Relaxed crystal structures

Na2Fe2F7 (Imma), relaxed in r2SCAN+U:
{"group": "Imma", "cell": {"a": 7.198, "b": 10.523, "c": 7.542}, "sites": [["Na", "4a", 0, 0, 0], ["Na", "4c", 0.25, 0.25, 0.25], ["Fe", "4b", 0, 0, 0.5], ["Fe", "4d", 0.25, 0.25, 0.75], ["F", "4e", 0, 0.25, 0.8637], ["F", "8h", 0, 0.0878, 0.2686], ["F", "16j", 0.1994, 0.1147, 0.5591]]}

MnFeF5 (C2/c), relaxed in r2SCAN+U:
{"group": "C2/c", "cell": {"a": 8.672, "b": 6.299, "c": 7.501, "beta": 115.89}, "sites": [["Fe", "4a", 0, 0, 0], ["Mn", "4e", 0, 0.5347, 0.25], ["F", "4e", 0, 0.8966, 0.25], ["F", "8f", -0.0216, 0.2998, 0.0387], ["F", "8f", 0.242, 1.0367, 0.1308]]}

Fe2F5 (P-1), relaxed in r2SCAN+U:
{"group": "P-1", "cell": {"a": 5.312, "b": 5.361, "c": 7.486, "alpha": 98.3, "beta": 110.24, "gamma": 106.57}, "sites": [["Fe", "1a", 0, 0, 0], ["Fe", "1f", 0.5, 0, 0.5], ["Fe", "2i", 0.244, 0.499, 0.7479], ["F", "2i", 0.155, 0.7839, 0.8704], ["F", "2i", 0.1864, 0.6895, 0.4836], ["F", "2i", 0.2724, 0.3225, 0.9898], ["F", "2i", 0.2834, 0.0302, 0.2486], ["F", "2i", 0.3653, 0.2438, 0.6239]]}

MnFe3F10 (C2/m), relaxed in r2SCAN+U:
{"group": "C2/m", "cell": {"a": 7.444, "b": 15.43, "c": 6.37, "beta": 90.45}, "sites": [["Mn", "4i", 0.2446, 0, 0.4651], ["Fe", "2a", 0, 0, 0], ["Fe", "2b", 0, 0.5, 0], ["Fe", "4f", 0.25, 0.25, 0.5], ["Fe", "4g", 0, 0.2498, 0], ["F", "4g", 0, 0.1242, 0], ["F", "4g", 0, 0.3759, 0], ["F", "4h", 0, 0.2759, 0.5], ["F", "4i", 0.0482, 0, 0.7054], ["F", "4i", 0.2512, 0, 0.0931], ["F", "4i", 0.4558, 0, 0.6993], ["F", "8j", 0.2094, 0.1285, 0.4616], ["F", "8j", 0.2464, 0.2408, 0.8064]]}

MnFeF5 (Cmcm), relaxed in r2SCAN+U:
{"group": "Cmcm", "cell": {"a": 3.773, "b": 10.215, "c": 9.769}, "sites": [["Mn", "4a", 0, 0, 0], ["Fe", "4c", 0, 0.7045, 0.25], ["F", "4c", 0, 0.1811, 0.25], ["F", "8f", 0, 0.568, 0.1071], ["F", "8f", 0, 0.8355, 0.1117]]}

MnFeF5 (P21/c), relaxed in r2SCAN+U:
{"group": "P2_1/c", "cell": {"a": 5.23, "b": 9.877, "c": 7.424, "beta": 109.97}, "sites": [["Mn", "4e", 0.0276, 0.0149, 0.255], ["Fe", "4e", 0.4016, 0.2453, 0.6014], ["F", "4e", 0.0948, 0.1177, 0.5574], ["F", "4e", 0.1534, 0.1059, -0.0067], ["F", "4e", 0.2869, 0.6452, 0.353], ["F", "4e", 0.3745, 0.593, 0.7994], ["F", "4e", 0.3529, 0.1927, 0.3376]]}

MnFeF5 (Pnma), relaxed in r2SCAN+U:
{"group": "Pnma", "cell": {"a": 7.476, "b": 7.813, "c": 6.349}, "sites": [["Fe", "4c", 0.1237, 0.25, 0.2329], ["Mn", "4c", 0.3802, 0.25, 0.7174], ["F", "4c", 0.3676, 0.25, 0.3599], ["F", "4c", 0.0482, 0.25, 0.5198], ["F", "4c", 0.6562, 0.25, 0.5754], ["F", "8d", 0.1368, 0.008, 0.213]]}

FePdF5 (C2/c), relaxed in r2SCAN+U:
{"group": "C2/c", "cell": {"a": 7.45, "b": 7.787, "c": 7.378, "beta": 119.1}, "sites": [["Fe", "4a", 0, 0, 0], ["Pd", "4b", 0, 0.5, 0], ["F", "4e", 0, 0.0642, 0.25], ["F", "8f", 0.0225, 0.2359, -0.0454], ["F", "8f", 0.303, -0.0226, 0.1552]]}

Na2FePdF7 (Imma), relaxed in r2SCAN+U:
{"group": "Imma", "cell": {"a": 7.327, "b": 10.641, "c": 7.632}, "sites": [["Na", "4a", 0, 0, 0], ["Na", "4c", 0.25, 0.25, 0.25], ["Fe", "4b", 0, 0, 0.5], ["Pd", "4d", 0.25, 0.25, 0.75], ["F", "4e", 0, 0.25, 0.8948], ["F", "8h", 0, 0.0804, 0.2683], ["F", "16j", 0.1963, 0.1149, 0.5501]]}

FeF3 (Cmcm), relaxed in r2SCAN:
{"group": "Cmcm", "cell": {"a": 7.417, "b": 12.739, "c": 7.528}, "sites": [["Fe", "4b", 0, 0.5, 0], ["Fe", "8d", 0.25, 0.25, 0], ["F", "8f", 0, 0.2162, 0.5392], ["F", "16h", 0.1836, 0.3949, 0.0383], ["F", "4c", 0, 0.533, 0.25], ["F", "8g", 0.2203, 0.223, 0.25]]}

MnFeF5 (Cmme), relaxed in r2SCAN+U:
{"group": "Cmme", "cell": {"a": 7.579, "b": 7.804, "c": 6.38}, "sites": [["Fe", "4e", 0.25, 0.25, 0], ["Mn", "4g", 0, 0.25, 0.476], ["F", "4g", 0, 0.25, 0.0654], ["F", "8n", 0.2794, 0.25, 0.2969], ["F", "4a", 0.25, 0, 0], ["F", "4d", 0, 0, 0.5]]}

MnFe3F10 (P1), relaxed in r2SCAN+U:
{"group": "P1", "cell": {"a": 5.3, "b": 5.402, "c": 7.431, "alpha": 110.15, "beta": 97.04, "gamma": 107.07}, "sites": [["Mn", "1a", 0, 0, 0], ["Fe", "1a", 0.0462, 0.5186, 0.482], ["Fe", "1a", 0.5332, 0.7777, 0.2548], ["Fe", "1a", 0.5407, 0.296, 0.7539], ["F", "1a", 0.216, 0.0828, 0.7987], ["F", "1a", 0.2448, 0.4442, 0.2302], ["F", "1a", 0.269, 0.8804, 0.1311], ["F", "1a", 0.3385, 0.451, 0.6166], ["F", "1a", 0.4807, 0.9744, 0.5109], ["F", "1a", 0.6237, 0.6321, 0.0002], ["F", "1a", 0.7405, 0.1538, 0.8961], ["F", "1a", 0.8065, 0.6702, 0.3733], ["F", "1a", 0.8306, 0.1105, 0.2788], ["F", "1a", 0.8699, 0.547, 0.7225]]}

AgFeF5 (P-1), relaxed in r2SCAN+U:
{"group": "P-1", "cell": {"a": 3.873, "b": 5.195, "c": 5.449, "alpha": 93.47, "beta": 106.23, "gamma": 109.35}, "sites": [["Ag", "1a", 0, 0, 0], ["Fe", "1g", 0, 0.5, 0.5], ["F", "1h", 0.5, 0.5, 0.5], ["F", "2i", 0.0671, 0.8069, 0.3205], ["F", "2i", 0.2388, 0.7511, 0.8284]]}

MnFeF5 (C2/c), relaxed in HSE06:
{"group": "C2/c", "cell": {"a": 8.691, "b": 6.324, "c": 7.55, "beta": 116.1}, "sites": [["Fe", "4a", 0, 0, 0], ["Mn", "4e", 0, 0.5305, 0.25], ["F", "4e", 0, 0.8999, 0.25], ["F", "8f", -0.0187, 0.2976, 0.0397], ["F", "8f", 0.2416, 0.0323, 0.1291]]}

MnFeF5 (P21/c), relaxed in HSE06:
{"group": "P2_1/c", "cell": {"a": 5.323, "b": 9.874, "c": 7.503, "beta": 109.42}, "sites": [["Mn", "4e", 0.0161, 0.0112, 0.2425], ["Fe", "4e", 0.4065, 0.2435, 0.6118], ["F", "4e", 0.1199, 0.1128, 0.5787], ["F", "4e", 0.1507, 0.1086, 0.0148], ["F", "4e", 0.3006, 0.6373, 0.3444], ["F", "4e", 0.3547, 0.5982, 0.8], ["F", "4e", 0.3589, 0.2017, 0.3489]]}
